Relaxed structures: Pnma SrNbO3(100) on P21/c Pt5Se4(001)

2 cells of SrNbO3(100) on 3 of Pt5Se4(001), with [010] along [1-10]; the film is strained by +0.5% and −0.2% in the plane and −0.1% along its normal. The learned potential PET-MAD placed the film on the substrate, for up to three pairs of terminations. DFT then relaxed up to 6 Å on each side of the interface, with the rest of the substrate held and the rest of the film rigid, and the same atoms of each slab alone.

The interface (20 Nb, 60 O, 45 Pt, 36 Se and 20 Sr atoms), relaxed in r2SCAN+rVV10:
181
Lattice="4.6365 6.6025 0 -9.2729 6.6025 0 0 0 43.2" pbc="T T F"
Pt -3.874 4.37 6.502
Pt 0.763 4.37 6.502
Se -7.114 6.333 6.504
Se -2.478 6.333 6.504
Se 2.159 6.333 6.504
Pt -3.874 10.973 6.502
Se -0.639 2.389 6.599
Se -5.275 8.992 6.599
Se -0.639 8.992 6.599
Pt -8.5 7.694 8.149
Pt -3.863 7.694 8.149
Pt 0.773 7.694 8.149
Pt -2.272 3.248 8.221
Pt -5.467 5.492 8.184
Pt -0.831 5.492 8.184
Pt 3.806 5.492 8.184
Pt -6.908 9.85 8.221
Pt -2.272 9.85 8.221
Se -4.024 4.181 9.735
Se 0.612 4.181 9.735
Se -6.805 6.825 9.734
Se -2.169 6.825 9.734
Se 2.468 6.825 9.734
Se -4.024 10.784 9.735
Pt -0.752 2.177 10.06
Pt -5.389 8.779 10.06
Pt -0.752 8.779 10.06
Pt -3.074 5.485 11.746
Pt 1.563 5.485 11.746
Pt -3.074 12.088 11.746
Se 0.176 0.87 12.057
Se -1.693 3.504 12.123
Se -4.46 7.473 12.057
Se 0.176 7.473 12.057
Se -6.33 10.106 12.123
Se -1.693 10.106 12.123
Pt -4.636 4.396 13.641
Pt 0 4.396 13.641
Pt -6.177 6.58 13.618
Pt -1.541 6.58 13.618
Pt 3.096 6.58 13.618
Pt -4.636 10.998 13.641
Pt -3.096 2.211 13.664
Pt 1.541 2.211 13.664
Pt -3.096 8.814 13.664
Se -0.176 1.319 15.225
Se -2.943 5.288 15.159
Se 1.693 5.288 15.159
Se -4.813 7.922 15.225
Se -0.176 7.922 15.225
Se -2.943 11.89 15.159
Pt -1.563 3.307 15.536
Pt -6.199 9.909 15.536
Pt -1.563 9.909 15.536
Pt -8.534 6.562 17.219
Pt -3.869 6.632 17.191
Pt 0.778 6.587 17.182
Se -0.632 4.613 17.516
Se -7.194 8.593 17.471
Se -2.452 1.959 17.558
Se -5.309 4.656 17.618
Se -2.428 8.597 17.608
Se -5.167 11.103 17.603
Pt 2.383 5.447 19.025
Pt -2.313 5.527 19.026
Pt -5.445 7.723 18.981
Pt -0.756 1.032 19.127
Pt 0.763 3.324 19.072
Pt -7.022 5.536 19.141
Pt -0.73 7.69 19.1
Pt -3.922 3.438 19.197
Pt -3.733 9.854 19.256
Se -3.936 6.552 20.495
Se 0.753 6.413 20.596
Se -6.893 8.939 20.63
Se -2.132 2.546 20.716
Se -8.689 6.287 20.816
Pt -0.653 4.451 20.971
Pt -5.435 10.848 20.977
Pt -5.446 4.779 21.186
Se -2.189 9.324 21.288
Nb -6.602 6.374 22.996
O -5.451 8.021 23.013
Nb -4.348 9.912 23.066
Nb -2.185 3.182 23.181
Nb 0.247 6.541 23.179
Sr 1.395 3.156 23.262
Sr -3.247 6.563 23.327
O 1.447 8.039 23.333
O -1.258 5.023 23.359
O -3.244 11.422 23.413
O -3.417 3.915 24.447
O -7.841 7.396 24.352
O -0.934 7.413 24.428
O -5.648 10.494 24.422
O -0.89 2.516 24.465
O 1.224 5.504 24.477
O -5.55 5.806 24.553
O -3.419 8.849 24.594
Nb 0.245 1.465 25.807
Sr -5.607 8.143 25.836
Sr -3.256 11.445 25.846
Nb -4.45 4.802 25.896
Sr -0.939 4.809 25.939
Nb 2.561 4.806 25.86
O -3.113 6.36 25.927
O 3.617 6.514 25.88
Sr 1.412 8.111 25.882
Nb -2.093 8.156 25.893
O 1.466 3.091 25.955
O -1.113 9.887 26.023
O -3.26 3.825 27.199
O -7.882 7.118 27.177
O -0.777 7.347 27.194
O -5.422 10.639 27.202
O -0.825 2.337 27.351
O 1.408 5.528 27.365
O -5.421 5.681 27.416
O -3.237 8.768 27.423
Sr 3.696 6.462 28.636
Sr -0.94 9.763 28.636
Nb -2.103 3.164 28.697
O -1.098 4.925 28.677
Nb -6.74 6.465 28.697
Nb 0.216 6.466 28.697
O 1.53 8.009 28.712
O -5.735 8.227 28.677
Nb -4.42 9.767 28.697
O -3.107 11.311 28.712
Sr 1.374 3.165 28.754
Sr -3.262 6.466 28.754
O -3.445 3.959 29.983
O -8.081 7.26 29.983
O -0.973 7.479 29.98
O -5.61 10.781 29.98
O -0.973 2.529 30.248
O 1.189 5.613 30.249
O -5.609 5.83 30.248
O -3.447 8.914 30.249
O 1.544 3.047 31.372
O -3.093 6.348 31.372
Nb 0.231 1.54 31.534
Nb -4.406 4.841 31.534
Nb 2.514 4.791 31.533
Nb -2.123 8.092 31.533
Sr 1.343 8.146 31.47
Sr -3.293 11.447 31.47
Sr -0.934 4.806 31.605
O 3.539 6.576 31.625
Sr -5.57 8.107 31.605
O -1.098 9.877 31.625
O -3.126 3.818 32.724
O -7.762 7.119 32.724
O -0.726 7.219 32.721
O -5.363 10.52 32.721
O -0.621 2.491 33.087
O 1.346 5.284 33.092
O -5.258 5.792 33.087
O -3.291 8.585 33.092
O 1.542 8.003 34.077
O -3.094 11.304 34.077
Sr 3.612 6.513 34.341
Sr -1.024 9.814 34.341
Nb -2.108 3.187 34.39
O -1.16 4.965 34.397
Nb -6.744 6.488 34.39
Nb 0.181 6.452 34.389
O -5.796 8.266 34.397
Nb -4.456 9.753 34.389
Sr 1.291 3.212 34.901
Sr -3.346 6.513 34.901
O -3.515 3.727 35.544
O -8.152 7.028 35.544
O -0.796 7.605 35.536
O -5.432 10.907 35.536
O -1.155 2.293 35.77
O -5.791 5.594 35.77
O 1.366 5.893 35.767
O -3.27 9.194 35.767
Sr 1.314 8.159 36.744
Sr -3.322 11.46 36.744

The strained slab of Pnma SrNbO3(100) alone (20 Nb, 60 O and 20 Sr atoms), relaxed in r2SCAN+rVV10:
100
Lattice="4.6365 6.6025 0 -9.2729 6.6025 0 0 0 26.88" pbc="T T F"
Sr 0.701 3.618 6.677
Sr -3.936 6.919 6.677
O -1.413 5.131 6.917
O -6.049 8.432 6.917
O 0.421 1.298 7.099
Nb -2.696 3.498 7.146
O -4.216 4.599 7.099
O 2.789 4.654 7.098
Nb -7.333 6.799 7.146
Nb -0.301 6.892 7.144
O -1.848 7.955 7.098
O 0.977 8.384 7.096
Nb -4.938 10.193 7.144
O -3.659 11.685 7.096
O -1.276 2.732 8.282
O 0.888 5.806 8.28
O -5.913 6.034 8.282
O -3.748 9.107 8.28
Nb 0.222 1.459 9.154
O 1.423 3.114 9.171
Nb -4.414 4.76 9.154
Nb 2.574 4.803 9.153
O -3.214 6.416 9.171
Nb -2.063 8.105 9.153
O 3.631 6.491 9.316
O -1.006 9.793 9.315
Sr 1.499 8.014 9.539
Sr -3.138 11.315 9.539
Sr -0.99 4.834 9.597
Sr -5.627 8.135 9.597
O -3.23 3.844 10.628
O -7.867 7.145 10.628
O -0.813 7.284 10.627
O -5.449 10.586 10.627
O -0.726 2.266 10.922
O 1.499 5.436 10.923
O -5.362 5.568 10.922
O -3.137 8.737 10.923
Nb -2.09 3.138 12.148
O -1.085 4.9 12.129
Nb -6.726 6.44 12.148
Nb 0.229 6.44 12.148
Sr 3.709 6.436 12.088
O -5.722 8.201 12.129
Nb -4.407 9.741 12.148
Sr -0.927 9.737 12.088
Sr 1.387 3.139 12.206
Sr -3.249 6.441 12.206
O 1.543 7.984 12.164
O -3.094 11.285 12.164
O -3.431 3.933 13.435
O -8.068 7.235 13.435
O -0.96 7.454 13.431
O -5.597 10.755 13.431
O -0.96 2.503 13.699
O 1.202 5.587 13.7
O -5.596 5.805 13.699
O -3.434 8.889 13.7
O 1.557 3.021 14.823
O -3.079 6.322 14.823
Sr 1.356 8.12 14.921
Sr -3.28 11.421 14.921
Nb 0.244 1.514 14.986
Nb -4.393 4.816 14.986
Nb 2.527 4.765 14.985
Nb -2.11 8.066 14.985
Sr -0.921 4.78 15.057
O 3.552 6.55 15.077
Sr -5.557 8.082 15.057
O -1.085 9.851 15.077
O -3.113 3.792 16.175
O -7.749 7.093 16.175
O -0.713 7.193 16.172
O -5.35 10.494 16.172
O -0.608 2.465 16.538
O 1.359 5.258 16.543
O -5.244 5.767 16.538
O -3.278 8.559 16.543
O 1.556 7.977 17.529
O -3.081 11.278 17.529
Nb -2.095 3.161 17.842
O -1.146 4.939 17.848
Nb 0.194 6.426 17.841
Nb -6.731 6.463 17.842
Sr 3.626 6.487 17.792
O -5.783 8.241 17.848
Nb -4.442 9.727 17.841
Sr -1.011 9.788 17.792
Sr 1.304 3.186 18.352
Sr -3.333 6.488 18.352
O -3.502 3.701 18.995
O -8.139 7.002 18.995
O -0.782 7.58 18.987
O -5.419 10.881 18.987
O -1.141 2.267 19.222
O -5.778 5.569 19.222
O 1.379 5.867 19.219
O -3.257 9.168 19.219
Sr 1.327 8.133 20.195
Sr -3.309 11.434 20.195

The interface (20 Nb, 60 O, 45 Pt, 36 Se and 20 Sr atoms), relaxed in r2SCAN+rVV10:
181
Lattice="4.6365 6.6025 0 -9.2729 6.6025 0 0 0 43.2" pbc="T T F"
Pt -3.874 4.37 6.922
Pt 0.763 4.37 6.922
Se -7.114 6.333 6.924
Se -2.478 6.333 6.924
Se 2.159 6.333 6.924
Pt -3.874 10.973 6.922
Se -0.639 2.389 7.019
Se -5.275 8.992 7.019
Se -0.639 8.992 7.019
Pt -2.272 3.248 8.641
Pt -5.467 5.492 8.604
Pt -0.831 5.492 8.604
Pt 3.806 5.492 8.604
Pt -8.5 7.694 8.569
Pt -3.863 7.694 8.569
Pt 0.773 7.694 8.569
Pt -6.908 9.85 8.641
Pt -2.272 9.85 8.641
Se -4.024 4.181 10.155
Se 0.612 4.181 10.155
Se -6.805 6.825 10.154
Se -2.169 6.825 10.154
Se 2.468 6.825 10.154
Se -4.024 10.784 10.155
Pt -0.752 2.177 10.48
Pt -5.389 8.779 10.48
Pt -0.752 8.779 10.48
Pt -3.074 5.485 12.166
Pt 1.563 5.485 12.166
Pt -3.074 12.088 12.166
Se 0.176 0.87 12.477
Se -1.693 3.504 12.543
Se -4.46 7.473 12.477
Se 0.176 7.473 12.477
Se -6.33 10.106 12.543
Se -1.693 10.106 12.543
Pt -6.177 6.58 14.039
Pt -1.541 6.58 14.039
Pt 3.096 6.58 14.039
Pt -3.096 2.211 14.084
Pt 1.541 2.211 14.084
Pt -4.636 4.396 14.061
Pt 0 4.396 14.061
Pt -3.096 8.814 14.084
Pt -4.636 10.998 14.061
Se -0.176 1.319 15.646
Se -2.943 5.288 15.579
Se 1.693 5.288 15.579
Se -4.813 7.922 15.646
Se -0.176 7.922 15.646
Se -2.943 11.89 15.579
Pt -1.563 3.307 15.956
Pt -6.199 9.909 15.956
Pt -1.563 9.909 15.956
Pt -3.914 6.601 17.615
Pt 0.78 6.606 17.616
Pt -8.543 6.678 17.713
Se -2.53 8.59 17.908
Se -2.466 1.99 17.976
Se -0.544 4.568 17.981
Se -5.347 4.652 17.951
Se -7.121 8.642 18.048
Se -5.244 11.238 17.995
Pt -3.902 3.36 19.448
Pt -2.327 5.478 19.38
Pt -0.785 7.703 19.401
Pt -6.993 5.544 19.539
Pt 2.31 5.553 19.503
Pt -3.818 9.916 19.541
Pt -0.828 1.182 19.646
Pt -5.397 7.672 19.561
Pt 0.807 3.381 19.683
Se -3.946 6.281 20.996
Se 0.666 6.553 21.003
Se -2.163 8.909 21.084
Se -8.604 6.457 21.205
Se -2.368 2.728 21.257
Pt -5.381 4.277 21.266
Pt -0.889 4.69 21.339
Pt -5.35 11.106 21.348
Se -6.713 9.137 21.391
O -2.038 11.245 23.137
O -4.261 7.953 23.301
O 0.373 4.474 23.365
Sr 0.264 2.108 23.506
O 2.729 7.711 23.469
Sr 2.478 5.43 23.968
Sr -4.523 5.569 23.989
Nb -5.635 8.811 24.047
Nb 1.389 8.791 24.027
Nb -0.991 5.506 24.058
O -6.895 7.239 24.148
O -0.092 7.33 24.096
Sr -2.162 8.891 24.085
Nb -3.354 12.11 24.058
O -2.354 3.984 24.217
O -4.695 10.613 24.331
O -0.045 0.057 25.275
O 2.069 3.139 25.269
O -2.488 6.529 25.255
O -0.12 9.896 25.267
O -2.518 11.5 25.738
O -0.206 5.01 25.814
O 2.026 8.248 25.839
O -4.857 8.272 25.812
Sr -2.309 3.962 26.812
Nb 1.161 3.952 26.837
O 2.448 5.528 26.772
Sr -7.007 7.292 26.774
Nb 3.477 7.278 26.832
O -2.205 8.842 26.843
O -4.689 5.661 26.905
Nb -3.468 7.267 26.864
Sr -0.011 7.28 26.904
Sr -4.626 10.566 26.929
Nb -1.132 10.558 26.86
O -0.099 2.384 26.971
O -2.243 6.279 28.161
O -6.878 9.58 28.154
O 0.184 9.732 28.167
O -4.462 13.025 28.156
O 0.221 4.799 28.422
O 2.383 7.883 28.421
O -4.416 8.101 28.422
O -2.254 11.184 28.421
Sr 0.038 2.293 29.646
Sr -4.599 5.594 29.646
O -2.127 3.837 29.721
Nb -1.123 5.598 29.705
O -6.764 7.138 29.721
O -0.118 7.354 29.687
Nb -5.76 8.899 29.705
Nb 1.195 8.898 29.705
O -4.755 10.655 29.687
Nb -3.441 12.199 29.705
Sr 2.352 5.601 29.764
Sr -2.284 8.902 29.764
O 2.168 3.09 30.989
O -4.629 3.307 30.991
O -2.468 6.391 30.989
O -9.265 6.609 30.991
O 0.004 4.962 31.259
O 2.17 8.042 31.255
O -4.632 8.263 31.259
O -2.467 11.343 31.255
Sr -2.265 3.941 32.431
Sr -6.901 7.242 32.431
O 2.494 5.499 32.529
O -2.142 8.8 32.529
O -0.107 2.396 32.576
Nb 1.199 3.949 32.555
O -4.743 5.697 32.576
Sr 0.047 7.238 32.612
Nb 3.513 7.246 32.553
Nb -3.437 7.25 32.555
Sr -4.589 10.539 32.612
Nb -1.124 10.547 32.553
O -2.13 6.165 33.667
O -6.766 9.466 33.667
O 0.333 9.664 33.666
O -4.303 12.965 33.666
O 0.271 4.734 34.172
O 2.46 7.845 34.179
O -4.366 8.036 34.172
O -2.176 11.146 34.179
Sr -0.042 2.342 35.324
Sr -4.678 5.644 35.324
O -0.051 7.309 35.296
O -4.687 10.61 35.296
O -2.122 3.826 35.384
Nb -1.272 5.678 35.374
O -6.758 7.127 35.384
Nb -5.908 8.979 35.374
Nb 1.062 9.01 35.367
Nb -3.574 12.312 35.367
Sr 2.29 5.626 35.524
Sr -2.347 8.928 35.524
O 2.079 3.223 36.38
O -2.558 6.524 36.38
O 4.465 6.632 36.375
O -0.171 9.933 36.375

The strained slab of Pnma SrNbO3(100) alone (20 Nb, 60 O and 20 Sr atoms), relaxed in r2SCAN+rVV10:
100
Lattice="4.6365 6.6025 0 -9.2729 6.6025 0 0 0 26.88" pbc="T T F"
O 0.239 4.706 6.813
O -4.398 8.008 6.814
O 2.523 7.955 6.817
O -2.115 11.257 6.818
Sr 0.026 2.351 7.726
Sr -4.61 5.652 7.724
O -2.346 4.021 7.828
Nb -1.039 5.597 7.802
Sr 2.365 5.63 7.81
O -6.982 7.322 7.829
O -0.149 7.409 7.819
Nb -5.676 8.898 7.802
Sr -2.27 8.93 7.809
Nb 1.269 8.878 7.806
O -4.786 10.711 7.819
Nb -3.368 12.179 7.808
O 2.086 3.247 8.985
O -2.55 6.548 8.985
O 4.494 6.686 8.978
O -0.142 9.987 8.979
O -0.224 5.063 9.499
O 2.005 8.241 9.5
O -4.86 8.364 9.499
O -2.632 11.542 9.5
O 2.406 5.583 10.544
O -2.23 8.884 10.544
O -0.142 2.443 10.597
Sr -2.37 4.033 10.568
Nb 1.12 4.026 10.595
O -4.779 5.745 10.597
Sr -7.007 7.335 10.569
Nb -3.516 7.327 10.595
Nb 3.435 7.321 10.595
Nb -1.202 10.622 10.595
Sr -0.058 7.33 10.699
Sr -4.694 10.632 10.7
O -4.491 3.2 11.888
O -2.3 6.319 11.888
O -9.127 6.501 11.888
O -6.936 9.62 11.888
O 0.168 4.863 12.164
O 2.33 7.946 12.164
O -4.468 8.164 12.164
O -2.306 11.248 12.164
Sr -0.015 2.356 13.389
Sr -4.652 5.658 13.389
Nb -1.176 5.661 13.448
O -0.171 7.417 13.43
Nb -5.812 8.963 13.448
Nb 1.143 8.961 13.448
O -4.808 10.719 13.43
Nb -3.494 12.262 13.448
O -2.18 3.9 13.463
Sr 2.3 5.664 13.506
O -6.816 7.201 13.463
Sr -2.337 8.965 13.506
O -0.045 0.069 14.733
O 2.115 3.153 14.732
O -4.681 3.371 14.733
O -2.521 6.454 14.732
O -0.049 5.025 15.002
O 2.117 8.105 14.998
O -4.685 8.326 15.002
O -2.52 11.407 14.998
Sr -2.318 4.004 16.173
Sr -6.954 7.305 16.173
O -0.16 2.459 16.319
Nb 1.146 4.012 16.297
O 2.441 5.562 16.272
O -4.796 5.76 16.319
Nb -3.49 7.313 16.297
Nb 3.46 7.309 16.296
O -2.195 8.863 16.272
Nb -1.177 10.61 16.296
Sr -0.005 7.301 16.355
Sr -4.642 10.602 16.355
O -4.356 3.124 17.408
O -2.182 6.229 17.41
O -8.993 6.426 17.408
O -6.819 9.53 17.41
O 0.218 4.798 17.915
O 2.408 7.908 17.922
O -4.419 8.099 17.915
O -2.229 11.21 17.922
O -0.104 7.372 19.038
O -4.74 10.673 19.038
Sr -0.095 2.405 19.067
O -2.174 3.889 19.126
Sr -4.731 5.707 19.067
Nb -1.324 5.741 19.117
O -6.811 7.191 19.126
Nb -5.961 9.042 19.117
Nb 1.01 9.074 19.11
Nb -3.627 12.375 19.11
Sr 2.237 5.69 19.267
Sr -2.399 8.991 19.267
O 2.026 3.286 20.122
O -2.61 6.588 20.122
O 4.412 6.695 20.118
O -0.224 9.996 20.118

The interface (20 Nb, 60 O, 45 Pt, 36 Se and 20 Sr atoms), relaxed in r2SCAN+rVV10:
181
Lattice="4.6365 6.6025 0 -9.2729 6.6025 0 0 0 43.2" pbc="T T F"
Pt -3.874 4.37 6.512
Pt 0.763 4.37 6.512
Se -7.114 6.333 6.514
Se -2.478 6.333 6.514
Se 2.159 6.333 6.514
Pt -3.874 10.973 6.512
Se -0.639 2.389 6.609
Se -5.275 8.992 6.609
Se -0.639 8.992 6.609
Pt -2.272 3.248 8.231
Pt -5.467 5.492 8.194
Pt -0.831 5.492 8.194
Pt 3.806 5.492 8.194
Pt -8.5 7.694 8.159
Pt -3.863 7.694 8.159
Pt 0.773 7.694 8.159
Pt -6.908 9.85 8.231
Pt -2.272 9.85 8.231
Se -4.024 4.181 9.745
Se 0.612 4.181 9.745
Se -6.805 6.825 9.744
Se -2.169 6.825 9.744
Se 2.468 6.825 9.744
Se -4.024 10.784 9.745
Pt -0.752 2.177 10.07
Pt -5.389 8.779 10.07
Pt -0.752 8.779 10.07
Pt -3.074 5.485 11.756
Pt 1.563 5.485 11.756
Pt -3.074 12.088 11.756
Se 0.176 0.87 12.067
Se -1.693 3.504 12.133
Se -4.46 7.473 12.067
Se 0.176 7.473 12.067
Se -6.33 10.106 12.133
Se -1.693 10.106 12.133
Pt -6.177 6.58 13.629
Pt -1.541 6.58 13.629
Pt 3.096 6.58 13.629
Pt -3.096 2.211 13.674
Pt 1.541 2.211 13.674
Pt -4.636 4.396 13.651
Pt 0 4.396 13.651
Pt -3.096 8.814 13.674
Pt -4.636 10.998 13.651
Se -0.176 1.319 15.235
Se -2.943 5.288 15.169
Se 1.693 5.288 15.169
Se -4.813 7.922 15.235
Se -0.176 7.922 15.235
Se -2.943 11.89 15.169
Pt -1.563 3.307 15.546
Pt -6.199 9.909 15.546
Pt -1.563 9.909 15.546
Pt -8.548 6.625 17.221
Pt -3.878 6.618 17.201
Pt 0.751 6.601 17.26
Se -5.232 4.594 17.522
Se -7.153 8.613 17.546
Se -2.479 1.971 17.581
Se -0.596 4.575 17.586
Se -2.462 8.573 17.584
Se -5.25 11.203 17.589
Pt -6.957 5.52 18.994
Pt -2.345 5.504 19.047
Pt -5.427 7.721 19.043
Pt -3.827 3.304 19.125
Pt 2.311 5.509 19.121
Pt -0.776 1.092 19.157
Pt 0.847 3.298 19.194
Pt -0.775 7.673 19.164
Pt -3.775 9.899 19.165
Se -4.014 6.446 20.579
Se -8.545 6.358 20.657
Pt -5.417 4.439 20.791
Se 0.666 6.379 20.753
Se -6.659 9.069 20.825
Se -2.216 2.497 20.889
Pt -0.766 4.448 20.901
Se -2.13 9.064 20.885
Pt -5.311 11.029 20.894
Sr 0.314 1.999 22.639
Sr -3.373 4.715 22.96
Sr -3.635 9.834 23.574
Sr 1.032 6.429 24
O -3.704 7.151 24.14
O -1.238 0.903 24.205
O 0.861 3.844 24.202
O -5.832 4.176 24.164
O -3.523 2.584 24.409
O -1.419 5.541 24.44
O -5.907 8.993 24.41
O -3.639 12.282 24.376
Sr -5.984 6.533 25.201
Nb 2.145 3.259 25.434
Nb 4.409 6.51 25.43
Nb -2.539 6.613 25.465
Nb -0.261 9.854 25.455
Sr -1.337 3.224 25.594
O 3.058 5.039 25.61
O -1.369 8.209 25.606
O 0.967 1.576 25.712
O -3.796 4.985 25.774
O 0.754 4.175 26.977
O -3.816 7.549 26.963
O 3.116 7.529 26.981
O -1.565 10.746 26.971
O -6.275 9.212 27.241
O 0.739 9.246 27.244
O -3.953 12.508 27.23
O -1.647 5.862 27.255
Sr 0.868 1.647 28.336
Sr -3.803 4.98 28.35
Nb -0.286 4.975 28.342
Sr 3.159 4.972 28.266
Nb 2.014 8.248 28.343
Nb -4.923 8.282 28.324
Sr -1.471 8.279 28.274
Nb -2.631 11.545 28.321
O -1.4 3.271 28.417
O -6.039 6.573 28.367
O 0.732 6.704 28.503
O -3.916 10.011 28.533
O 1.035 4.175 29.691
O 3.2 7.257 29.687
O -3.601 7.476 29.691
O -1.436 10.559 29.687
O -1.437 5.605 29.955
O -6.073 8.906 29.955
O 1.038 9.124 29.956
O -3.599 12.425 29.956
O 0.699 1.775 31.222
Nb 2.012 3.318 31.24
O -3.938 5.076 31.222
Nb -2.624 6.62 31.24
Sr 0.855 6.617 31.18
Nb 4.33 6.621 31.24
Sr -3.782 9.919 31.18
Nb -0.306 9.922 31.24
Sr -1.467 3.323 31.298
O 3.326 4.86 31.255
Sr -6.104 6.624 31.298
O -1.31 8.161 31.255
O 0.758 4.329 32.461
O 2.965 7.472 32.464
O -3.878 7.63 32.461
O -1.672 10.773 32.464
O -1.592 5.774 32.763
O -6.228 9.075 32.763
O 0.832 9.225 32.763
O -3.805 12.527 32.763
Sr 0.759 1.731 33.832
Sr 3.226 4.928 33.777
Sr -3.878 5.033 33.832
Sr -1.41 8.229 33.777
O -1.355 3.241 34.051
O -5.992 6.542 34.051
Nb -0.321 4.95 34.242
O 0.819 6.642 34.213
Nb -4.957 8.251 34.242
Nb 2.025 8.292 34.243
O -3.818 9.943 34.213
Nb -2.611 11.593 34.243
O 1.366 3.943 35.089
O 3.524 7.014 35.094
O -3.27 7.245 35.089
O -1.113 10.315 35.094
Nb -2.063 6.146 36.222
Nb -6.7 9.447 36.222
Nb 0.336 9.554 36.221
Nb -4.3 12.855 36.221
O -3.423 4.712 36.337
O -0.527 5.075 36.328
O -8.059 8.013 36.337
O -5.163 8.376 36.328
O 1.847 8.45 36.332
O -2.789 11.752 36.332
O -0.992 7.925 36.484
O -5.628 11.226 36.484
Sr 1.566 6.122 36.708
Sr -3.07 9.424 36.708

The strained slab of Pnma SrNbO3(100) alone (20 Nb, 60 O and 20 Sr atoms), relaxed in r2SCAN+rVV10:
100
Lattice="4.6365 6.6025 0 -9.2729 6.6025 0 0 0 26.88" pbc="T T F"
Sr 0.977 1.585 6.656
Sr -3.659 4.886 6.656
O -1.201 0.896 7.666
O 0.885 3.857 7.666
O -5.838 4.197 7.666
O -3.751 7.158 7.665
O -3.491 2.716 7.896
O -1.553 5.464 7.902
O -8.128 6.017 7.896
O -6.19 8.765 7.902
Sr 0.951 6.56 8.52
Sr -3.684 9.864 8.52
Nb 2.075 3.307 9.025
Nb -2.562 6.609 9.025
Nb 4.366 6.575 9.025
O -1.235 8.114 9.013
Nb -0.27 9.875 9.025
O -5.872 11.415 9.013
Sr -1.339 3.241 9.072
Sr -5.976 6.542 9.072
O 0.753 1.742 9.36
O -3.884 5.044 9.36
O 0.899 4.466 10.348
O -3.737 7.767 10.348
O 2.888 7.3 10.351
O -1.748 10.601 10.351
O -1.643 5.873 10.73
O -6.279 9.174 10.731
O 0.728 9.245 10.729
O -3.909 12.546 10.729
O -1.285 3.195 11.792
Sr 3.187 4.963 11.815
O -5.921 6.497 11.792
Sr -1.449 8.264 11.815
Sr 0.896 1.638 11.938
Sr -3.74 4.94 11.938
Nb -0.264 4.984 11.878
Nb 2.016 8.231 11.878
Nb -4.901 8.286 11.878
Nb -2.621 11.532 11.878
O 0.71 6.724 12.04
O -3.927 10.025 12.04
O 1.061 4.163 13.182
O 3.226 7.245 13.178
O -3.575 7.464 13.182
O -1.41 10.546 13.178
O -1.411 5.593 13.447
O -6.047 8.894 13.447
O 1.064 9.111 13.448
O -3.572 12.412 13.448
O 0.725 1.762 14.713
Nb 2.038 3.306 14.731
O 3.352 4.847 14.747
O -3.912 5.063 14.713
Nb -2.598 6.607 14.731
Sr 0.881 6.605 14.672
Nb 4.356 6.608 14.731
O -1.284 8.148 14.747
Sr -3.756 9.906 14.672
Nb -0.28 9.91 14.731
Sr -1.441 3.31 14.789
Sr -6.078 6.611 14.789
O 0.784 4.316 15.952
O 2.991 7.459 15.955
O -3.852 7.618 15.952
O -1.646 10.761 15.955
O -1.565 5.761 16.254
O -6.202 9.063 16.254
O 0.858 9.213 16.254
O -3.779 12.514 16.254
Sr 0.785 1.719 17.323
Sr 3.252 4.915 17.269
Sr -3.851 5.02 17.323
Sr -1.384 8.217 17.269
O -1.329 3.228 17.542
O -5.966 6.529 17.542
Nb -0.295 4.937 17.733
O 0.845 6.63 17.704
Nb -4.931 8.238 17.733
Nb 2.051 8.279 17.734
O -3.792 9.931 17.704
Nb -2.585 11.581 17.734
O 1.392 3.931 18.58
O 3.55 7.001 18.585
O -3.244 7.232 18.58
O -1.086 10.303 18.585
Nb -2.037 6.133 19.713
Nb -6.674 9.434 19.713
Nb 0.362 9.541 19.712
Nb -4.274 12.842 19.712
O -3.397 4.699 19.829
O -0.501 5.062 19.82
O -8.033 8 19.829
O -5.137 8.363 19.82
O 1.874 8.438 19.823
O -2.763 11.739 19.823
O -0.966 7.912 19.976
O -5.602 11.213 19.976
Sr 1.592 6.11 20.199
Sr -3.044 9.411 20.199
